Relaxed structures from a DFT study of the As vacancy at the As core of the 90° Shockley partial in GaAs (F-43m)

They can include metastable forms and reference structures, such as a clean host or a free molecule. Learned potentials proposed many of the starting structures, and made any amorphous part.

The defect in the dipole's cell (As287Ga288, net moment 1 μB), relaxed in r2SCAN:
575
Lattice="19.6274 -19.6999 0.0151 21.968 19.6999 -0.0305 0 0 16.0337" pbc="T T T"
As 22.62 -13.537 0.008
Ga 17.988 -12.717 0.008
As 10.976 -10.261 0.015
As 17.965 -10.256 0.008
As 24.877 -10.233 0.006
Ga 20.286 -9.436 0.008
As 20.326 -6.978 0.012
As 27.201 -6.988 0.014
Ga 29.5 -6.202 0.037
Ga 8.598 -6.114 0.014
Ga 15.705 -6.142 0.003
Ga 22.642 -6.149 0.011
As 29.558 -3.754 0.048
As 8.505 -3.657 0.015
As 15.835 -3.686 0
As 22.767 -3.692 0.014
Ga 3.81 -2.862 0.008
Ga 18.196 -2.871 0.008
Ga 25.081 -2.85 0.008
As 18.537 -0.427 0.009
Ga 1.1 0.417 0.012
Ga 20.858 0.42 -0.002
As 28.133 2.842 0.002
As 21.139 2.87 0.007
As 14.357 2.997 -0.004
Ga 16.641 3.743 0.006
Ga 23.467 3.708 0.009
As 30.589 6.086 0.018
As 16.711 6.178 0.008
As 23.58 6.164 0.004
Ga 32.923 6.945 -0.01
Ga 19.003 6.987 0.002
Ga 25.907 6.985 0.011
As 12.13 9.412 -0.011
As 19.025 9.434 0.001
As 25.945 9.444 -0.001
Ga 14.428 10.195 0.02
Ga 21.321 10.265 -0.007
Ga 28.273 10.264 0.005
As 21.282 12.719 -0.016
As 28.248 12.728 -0.011
Ga 16.688 13.471 -0.019
Ga 23.584 13.547 -0.018
As 3.442 -0.413 0.072
Ga 7.906 0.398 0.058
Ga 30.534 3.586 0.051
As 14.409 12.636 0.062
Ga 31.837 -2.983 0.239
Ga 13.889 0.614 0.276
As 32.386 -0.618 0.695
Ga 11.644 0.607 1.307
As 34.702 -0.602 1.779
Ga 12.181 -6.05 1.942
As 12.244 -3.568 1.854
Ga 39.244 0.425 1.932
As 10.967 2.929 1.898
Ga 8.7 7.01 1.949
As 16.964 -16.82 1.99
Ga 19.271 -15.988 2.004
As 19.163 -13.535 2.007
As 26.042 -13.505 1.991
Ga 14.461 -12.75 2.009
Ga 21.47 -12.716 2.009
As 14.464 -10.266 2.006
As 21.437 -10.261 2.01
As 28.304 -10.258 1.994
Ga 30.614 -9.512 2.007
Ga 9.816 -9.389 2.022
Ga 16.799 -9.435 2.014
Ga 23.738 -9.431 2.013
As 30.608 -7.086 2.017
As 16.842 -6.967 2.022
As 23.768 -6.98 2.014
As 9.83 -6.897 2.013
Ga 19.179 -6.154 2.018
Ga 26.071 -6.166 2.014
As 5.026 -3.666 2.02
As 19.308 -3.694 2.027
As 26.162 -3.712 2.014
Ga 35.117 -3.008 1.997
Ga 21.643 -2.857 2.015
Ga 28.46 -2.908 2.035
Ga 14.689 -2.81 1.984
As 28.724 -0.453 1.98
As 21.948 -0.408 2.017
Ga 17.505 0.405 2.042
Ga 24.288 0.434 1.98
As 4.234 2.873 1.996
As 17.716 2.862 2.011
As 24.619 2.879 2.012
Ga 34.129 3.556 1.985
Ga 20.017 3.695 2.015
Ga 26.988 3.682 2.017
Ga 6.488 3.754 1.961
Ga 13.21 3.816 1.973
As 27.078 6.149 2.012
As 34.091 6.063 1.984
As 13.268 6.236 2.004
As 20.127 6.151 2.007
Ga 29.43 6.942 2.028
Ga 15.573 6.976 2.01
Ga 22.434 6.988 2.008
As 15.583 9.412 2.019
As 22.472 9.446 2
As 29.462 9.431 2.007
Ga 17.871 10.238 2.003
Ga 24.785 10.278 2.001
As 17.833 12.686 1.994
As 24.761 12.737 1.991
Ga 20.117 13.526 1.986
Ga 27.08 13.574 1.995
As 20.004 15.979 1.966
Ga 22.283 16.82 1.968
As 21.94 19.274 1.965
Ga 32.893 -6.306 2.107
Ga 7.347 -2.789 2.061
As 15.213 -0.4 2.067
Ga 4.643 0.425 2.061
As 31.681 2.751 2.104
As 32.876 -3.883 2.216
As 7.027 -0.337 2.202
Ga 30.992 0.368 2.418
As 11.756 -0.361 3.639
Ga 35.753 0.418 3.839
Ga 11.195 -2.75 3.915
As 38.116 -0.429 3.913
Ga 9.854 3.8 3.927
As 9.843 6.232 3.946
As 20.43 -16.823 4.007
Ga 22.724 -15.995 4.017
As 15.675 -13.541 4.006
As 22.614 -13.544 4.014
Ga 17.998 -12.717 4.011
Ga 24.905 -12.723 4.01
As 10.981 -10.261 4.02
As 17.972 -10.258 4.013
As 24.863 -10.276 4.013
Ga 27.158 -9.479 4.004
Ga 13.305 -9.387 4.001
Ga 20.29 -9.44 4.014
As 20.329 -6.983 4.017
As 27.156 -7.045 4.014
As 13.326 -6.898 3.983
Ga 29.463 -6.332 4.015
Ga 22.641 -6.152 4.017
Ga 15.684 -6.109 4.024
Ga 8.676 -5.998 4.024
As 29.459 -3.918 4.008
As 36.251 -3.773 4.008
As 22.76 -3.697 4.018
As 15.782 -3.644 4.037
As 8.701 -3.491 4.029
Ga 3.785 -2.873 4.011
Ga 18.166 -2.851 4.03
Ga 25.07 -2.87 4.014
As 3.434 -0.42 4.01
As 25.336 -0.417 4.012
Ga 1.113 0.422 3.98
Ga 27.636 0.406 3.955
As 28.138 2.833 4.038
As 14.282 2.868 3.963
As 21.148 2.872 4.02
As 35.416 2.856 3.971
As 7.569 2.999 3.991
Ga 16.579 3.674 4.008
Ga 23.476 3.71 4.014
Ga 37.749 3.702 3.962
As 16.682 6.128 4.011
As 23.591 6.171 4.011
Ga 32.937 6.946 3.994
Ga 12.134 7.011 4.007
Ga 18.98 6.957 4.009
Ga 25.919 6.999 4.008
As 12.129 9.438 4.013
As 19.012 9.41 4.003
As 25.967 9.467 4.002
Ga 14.441 10.18 4.032
Ga 21.308 10.251 4.003
Ga 28.3 10.307 4.002
As 21.274 12.707 3.99
As 28.307 12.79 3.994
Ga 16.696 13.478 4.007
Ga 23.573 13.537 3.99
As 23.456 15.991 3.975
Ga 18.864 16.819 3.968
As 18.518 -0.408 4.094
Ga 14.056 0.393 4.055
Ga 20.862 0.421 4.052
Ga 30.56 3.609 4.099
As 30.593 6.098 4.059
As 14.433 12.607 4.06
Ga 31.676 -3.053 4.203
Ga 8.066 0.609 4.289
As 31.148 -0.653 4.725
Ga 10.305 0.598 5.33
As 28.87 -0.611 5.81
As 34.83 -0.474 5.88
Ga 39.272 0.425 5.924
As 10.935 2.922 5.909
As 16.96 -16.822 6.002
Ga 19.272 -15.994 6.013
As 19.16 -13.538 6.019
As 26.039 -13.504 6.028
Ga 14.512 -12.698 6.011
Ga 21.468 -12.721 6.021
As 21.432 -10.265 6.022
As 28.307 -10.26 6.008
As 14.487 -10.231 6.003
Ga 30.609 -9.489 6.032
Ga 9.819 -9.39 6.023
Ga 16.82 -9.421 6.016
Ga 23.733 -9.441 6.015
As 30.607 -7.058 6.038
As 16.86 -6.962 6.014
As 23.758 -6.991 6.023
As 9.83 -6.899 6.026
Ga 19.194 -6.15 6.022
Ga 26.061 -6.199 6.019
Ga 12.178 -6.05 6.008
As 26.13 -3.752 6.025
As 4.998 -3.694 6.009
As 19.325 -3.695 6.023
As 12.232 -3.564 6.008
Ga 28.423 -3.011 5.982
Ga 21.661 -2.861 6.029
Ga 35.098 -2.941 5.988
Ga 7.306 -2.808 6.011
As 21.993 -0.414 6.046
Ga 24.311 0.444 6.034
As 4.226 2.878 6.011
As 17.693 2.861 6.022
As 24.616 2.889 6.026
Ga 13.227 3.709 5.977
Ga 20.008 3.686 6.018
Ga 26.969 3.707 6.008
Ga 34.242 3.697 6.009
Ga 6.492 3.755 6.02
As 20.12 6.145 6.015
As 13.253 6.16 5.997
As 27.072 6.168 6.019
As 34.157 6.158 5.998
Ga 15.556 6.94 6.016
Ga 8.705 7 5.967
Ga 22.43 6.98 6.012
Ga 29.415 6.982 6.029
As 15.583 9.379 6.026
As 22.467 9.438 6.007
As 29.456 9.458 6.015
Ga 17.873 10.214 6.008
Ga 24.781 10.265 6.005
As 17.849 12.66 5.997
As 24.75 12.723 5.995
Ga 20.125 13.527 5.994
Ga 27.067 13.552 5.991
As 20.02 15.984 5.974
Ga 22.298 16.828 5.982
As 21.988 19.287 5.966
Ga 32.907 -6.31 6.065
As 32.891 -3.877 6.12
Ga 14.646 -2.782 6.064
As 6.743 -0.399 6.094
Ga 4.461 0.415 6.051
Ga 17.327 0.416 6.091
As 31.916 2.824 6.115
As 14.933 -0.332 6.208
Ga 32.597 0.441 6.33
As 10.194 -0.387 7.64
Ga 10.816 -2.774 7.914
Ga 35.941 0.389 7.861
Ga 9.868 3.769 7.929
As 20.425 -16.823 8.025
Ga 22.718 -15.995 8.027
As 15.682 -13.528 8.021
As 22.62 -13.537 8.026
Ga 18.004 -12.706 8.026
Ga 24.903 -12.678 8.02
As 10.983 -10.247 8.033
As 17.973 -10.246 8.026
As 24.877 -10.234 8.022
Ga 13.319 -9.412 8.012
Ga 20.294 -9.43 8.027
Ga 27.18 -9.438 8.011
As 20.333 -6.971 8.032
As 27.201 -6.989 8.025
As 13.36 -6.94 7.991
Ga 29.506 -6.218 8.037
Ga 8.597 -6.113 8.031
Ga 15.71 -6.137 8.022
Ga 22.65 -6.146 8.031
As 29.557 -3.757 8.019
As 36.251 -3.799 7.97
As 8.503 -3.657 8.032
As 15.84 -3.682 8.02
As 22.779 -3.686 8.037
Ga 3.812 -2.862 8.029
Ga 18.202 -2.867 8.032
Ga 25.101 -2.86 8.033
As 18.548 -0.423 8.036
As 25.52 -0.415 7.982
As 38.235 -0.437 7.956
Ga 1.105 0.419 8.043
Ga 20.873 0.421 8.035
Ga 27.905 0.429 7.955
As 35.456 2.826 7.989
As 7.623 2.88 8.001
As 21.141 2.872 8.027
As 28.182 2.871 7.995
As 14.356 2.997 8.014
Ga 16.638 3.745 8.025
Ga 23.468 3.71 8.027
Ga 30.578 3.653 8.046
Ga 37.767 3.714 7.992
As 30.6 6.129 8.03
As 9.836 6.205 7.967
As 16.71 6.179 8.026
As 23.579 6.165 8.022
Ga 12.133 6.978 7.999
Ga 19.002 6.987 8.02
Ga 25.907 6.984 8.023
Ga 32.946 6.965 8.004
As 12.129 9.413 8.012
As 19.025 9.434 8.018
As 25.945 9.444 8.015
Ga 14.438 10.167 8.027
Ga 21.321 10.266 8.011
Ga 28.27 10.269 8.02
As 14.431 12.602 8.039
As 21.283 12.72 8.003
As 28.246 12.732 8.005
Ga 16.704 13.456 7.994
Ga 23.585 13.548 8.002
As 23.475 16.003 7.991
Ga 18.87 16.799 7.978
As 3.445 -0.412 8.097
Ga 7.902 0.398 8.075
Ga 31.864 -3.072 8.158
Ga 13.885 0.615 8.294
As 32.5 -0.69 8.575
Ga 11.64 0.607 9.324
As 34.727 -0.608 9.744
As 12.244 -3.566 9.871
Ga 30.995 0.56 9.915
As 10.965 2.929 9.915
As 16.974 -16.816 10.026
Ga 19.281 -15.983 10.031
As 19.168 -13.531 10.029
As 26.043 -13.502 10.01
Ga 14.477 -12.74 10.028
Ga 21.475 -12.71 10.029
As 14.47 -10.258 10.024
As 21.445 -10.254 10.029
As 28.303 -10.252 10.014
Ga 30.61 -9.503 10.03
Ga 9.818 -9.386 10.042
Ga 16.806 -9.43 10.033
Ga 23.747 -9.423 10.031
As 30.604 -7.065 10.041
As 16.849 -6.961 10.041
As 23.783 -6.968 10.034
As 9.831 -6.894 10.03
Ga 26.087 -6.153 10.028
Ga 19.188 -6.148 10.038
Ga 12.182 -6.048 9.96
As 5.026 -3.666 10.041
As 19.323 -3.688 10.047
As 26.197 -3.691 10.043
Ga 35.17 -3.022 9.994
Ga 21.664 -2.851 10.043
Ga 28.512 -2.915 10.018
Ga 14.688 -2.809 10.002
As 22.01 -0.405 10.035
Ga 24.381 0.429 10.019
Ga 39.253 0.431 9.993
As 4.234 2.875 10.016
As 17.715 2.865 10.029
As 24.636 2.88 10.021
Ga 34.205 3.585 9.998
Ga 20.017 3.699 10.032
Ga 26.999 3.679 10.032
Ga 6.489 3.756 9.98
Ga 13.208 3.816 9.991
As 27.084 6.147 10.021
As 34.104 6.081 10.004
As 13.267 6.236 10.023
As 20.126 6.154 10.025
Ga 8.701 7.013 9.968
Ga 15.574 6.974 10.031
Ga 22.433 6.989 10.026
Ga 29.428 6.957 10.048
As 15.583 9.41 10.04
As 22.472 9.447 10.018
As 29.461 9.441 10.022
Ga 17.872 10.233 10.021
Ga 24.786 10.277 10.018
As 17.837 12.681 10.014
As 24.761 12.737 10.009
Ga 20.12 13.524 10.008
Ga 27.08 13.574 10.014
As 20.007 15.978 9.992
Ga 22.286 16.821 9.993
As 21.945 19.276 10.003
Ga 32.923 -6.396 10.082
As 32.944 -3.956 10.122
Ga 7.347 -2.789 10.08
As 15.211 -0.399 10.084
As 28.811 -0.443 10.081
Ga 4.645 0.426 10.084
Ga 17.501 0.408 10.06
As 31.717 2.849 10.13
As 7.028 -0.336 10.222
As 11.755 -0.361 11.654
Ga 11.194 -2.75 11.932
As 38.04 -0.437 11.931
Ga 9.855 3.8 11.944
As 20.436 -16.82 12.033
Ga 22.73 -15.989 12.038
As 15.666 -13.55 12.029
As 22.62 -13.536 12.033
Ga 17.993 -12.72 12.032
Ga 24.912 -12.709 12.029
As 10.981 -10.263 12.038
As 17.972 -10.26 12.032
As 24.875 -10.257 12.032
Ga 27.172 -9.454 12.024
Ga 13.305 -9.388 12.021
Ga 20.294 -9.437 12.033
As 20.34 -6.978 12.036
As 27.174 -7.008 12.037
As 13.327 -6.899 12
Ga 29.477 -6.271 12.048
Ga 15.684 -6.11 12.041
Ga 22.656 -6.142 12.038
Ga 8.675 -5.999 12.042
As 36.244 -3.78 12.034
As 22.794 -3.687 12.04
As 8.702 -3.491 12.047
Ga 3.784 -2.874 12.032
Ga 18.167 -2.85 12.044
As 3.435 -0.419 12.034
Ga 1.116 0.424 12.012
Ga 35.636 0.38 11.957
As 35.397 2.833 12.01
As 14.283 2.867 11.979
As 21.153 2.872 12.03
As 7.571 2.999 12.008
Ga 16.578 3.677 12.026
Ga 23.484 3.707 12.031
Ga 37.738 3.691 11.993
As 16.681 6.132 12.033
As 9.843 6.233 11.963
As 23.593 6.168 12.024
Ga 32.936 6.944 12.022
Ga 12.134 7.013 12.024
Ga 18.979 6.958 12.028
Ga 25.922 6.995 12.025
As 12.127 9.442 12.031
As 19.011 9.411 12.023
As 25.969 9.464 12.017
Ga 21.308 10.251 12.022
Ga 28.3 10.305 12.023
As 21.272 12.706 12.012
As 28.308 12.789 12.012
Ga 16.694 13.471 12.024
Ga 23.573 13.536 12.01
As 23.455 15.99 11.999
Ga 18.855 16.819 11.99
As 29.463 -3.802 12.072
As 15.783 -3.643 12.052
Ga 25.113 -2.849 12.058
As 18.526 -0.407 12.102
As 25.454 -0.406 12.05
Ga 14.053 0.393 12.07
Ga 20.874 0.42 12.055
As 28.131 2.859 12.065
As 30.591 6.109 12.068
Ga 14.44 10.178 12.055
As 14.427 12.61 12.089
Ga 31.792 -3.482 12.156
Ga 27.803 0.414 12.166
Ga 30.516 3.629 12.159
Ga 8.069 0.61 12.307
Ga 10.307 0.599 13.347
As 34.536 -0.516 13.912
Ga 39.222 0.412 13.946
As 10.938 2.923 13.926
As 16.949 -16.829 14.026
Ga 19.264 -15.996 14.033
As 19.158 -13.539 14.037
As 26.042 -13.5 14.046
Ga 14.48 -12.727 14.032
Ga 21.468 -12.716 14.038
As 14.474 -10.252 14.02
As 21.439 -10.258 14.039
As 28.307 -10.255 14.026
Ga 30.606 -9.481 14.048
Ga 9.817 -9.393 14.043
Ga 16.808 -9.433 14.033
Ga 23.743 -9.423 14.035
As 16.855 -6.971 14.03
As 23.781 -6.969 14.042
As 9.83 -6.902 14.043
Ga 19.19 -6.155 14.036
Ga 12.177 -6.053 14.025
Ga 26.087 -6.148 14.049
As 5.001 -3.697 14.027
As 19.324 -3.699 14.033
As 12.231 -3.565 14.024
Ga 21.661 -2.862 14.038
Ga 35.106 -2.908 14.008
Ga 7.308 -2.809 14.029
As 29.119 -0.459 14.034
As 21.991 -0.415 14.045
Ga 24.313 0.434 14.038
As 4.231 2.88 14.029
As 17.695 2.86 14.035
As 24.614 2.884 14.041
Ga 34.152 3.624 14.033
Ga 13.229 3.709 13.992
Ga 20.011 3.685 14.031
Ga 6.496 3.758 14.037
As 20.122 6.145 14.031
As 34.121 6.107 14.02
As 13.254 6.16 14.012
As 27.071 6.173 14.038
Ga 15.554 6.948 14.037
Ga 8.706 7.003 13.984
Ga 22.433 6.977 14.028
As 22.469 9.435 14.023
As 29.456 9.451 14.033
Ga 17.869 10.217 14.027
Ga 24.783 10.261 14.021
As 17.84 12.665 14.021
As 24.752 12.719 14.012
Ga 20.117 13.529 14.013
Ga 27.068 13.55 14.009
As 20.005 15.986 13.999
Ga 22.286 16.829 14
As 21.956 19.286 13.978
As 30.598 -7.045 14.064
Ga 32.897 -6.308 14.106
As 26.208 -3.696 14.058
Ga 14.644 -2.782 14.078
Ga 28.497 -2.817 14.101
As 6.748 -0.4 14.111
Ga 4.468 0.416 14.069
Ga 17.326 0.415 14.098
As 31.806 2.741 14.106
Ga 26.964 3.716 14.056
Ga 29.418 6.973 14.06
As 15.577 9.391 14.054
As 32.897 -3.85 14.217
As 14.932 -0.333 14.22
Ga 32.005 0.218 14.376
As 10.198 -0.387 15.657
Ga 35.797 0.348 15.848
Ga 10.817 -2.774 15.931
Ga 27.81 0.391 15.922
Ga 9.87 3.77 15.945
As 20.426 -16.824 16.037
Ga 22.718 -15.995 16.041
As 15.664 -13.545 16.036
Ga 24.902 -12.677 16.037
Ga 13.31 -9.421 16.028
Ga 27.179 -9.435 16.03
As 13.355 -6.947 16.007
As 36.222 -3.79 16.006
As 25.437 -0.409 16.021
As 38.143 -0.439 15.954
As 35.401 2.801 16.006
As 7.626 2.88 16.017
Ga 37.717 3.694 16.004
As 9.838 6.205 15.982
Ga 12.135 6.978 16.012
As 23.474 16.001 16.003
Ga 18.84 16.807 15.999
